Relaxed surfaces of CuPSe2 (P21/c)

Miller indices refer to the conventional cell with roughly a = 7.7 Å, b = 7.4 Å, c = 6.4 Å, beta = 106.0°. A slab's termination, or an adsorbate's site, needn't be the most stable one. Unless it was free, the lattice is the bulk crystal's, which may come from another functional.

A (100) slab (8 Cu, 8 P and 16 Se atoms), relaxed in r2SCAN+rVV10:
32
Lattice="6.194 0 0 0 7.285 0 0 0 26.2879" pbc="T T F"
Se 0.634 0.823 7.039
Se 3.731 2.82 7.039
Se 0.447 4.625 7.125
Se 3.544 6.302 7.125
Cu 4.684 0.916 8.157
Cu 1.587 2.727 8.157
P 4.589 4.504 8.228
P 1.492 6.424 8.228
P 4.688 0.87 10.339
P 1.591 2.773 10.339
Cu 4.6 4.541 10.41
Cu 1.503 6.387 10.41
Se 2.64 0.986 11.459
Se 5.737 2.656 11.459
Se 2.454 4.474 11.504
Se 5.551 6.454 11.504
Se 4.514 0.832 14.784
Se 1.417 2.811 14.784
Se 4.328 4.629 14.829
Se 1.231 6.299 14.829
Cu 2.368 0.898 15.878
Cu 5.465 2.744 15.878
P 2.28 4.512 15.948
P 5.377 6.415 15.948
P 2.379 0.862 18.06
P 5.476 2.781 18.06
Cu 2.284 4.558 18.131
Cu 5.381 6.369 18.131
Se 0.326 0.983 19.163
Se 3.423 2.66 19.163
Se 0.14 4.465 19.248
Se 3.237 6.462 19.248
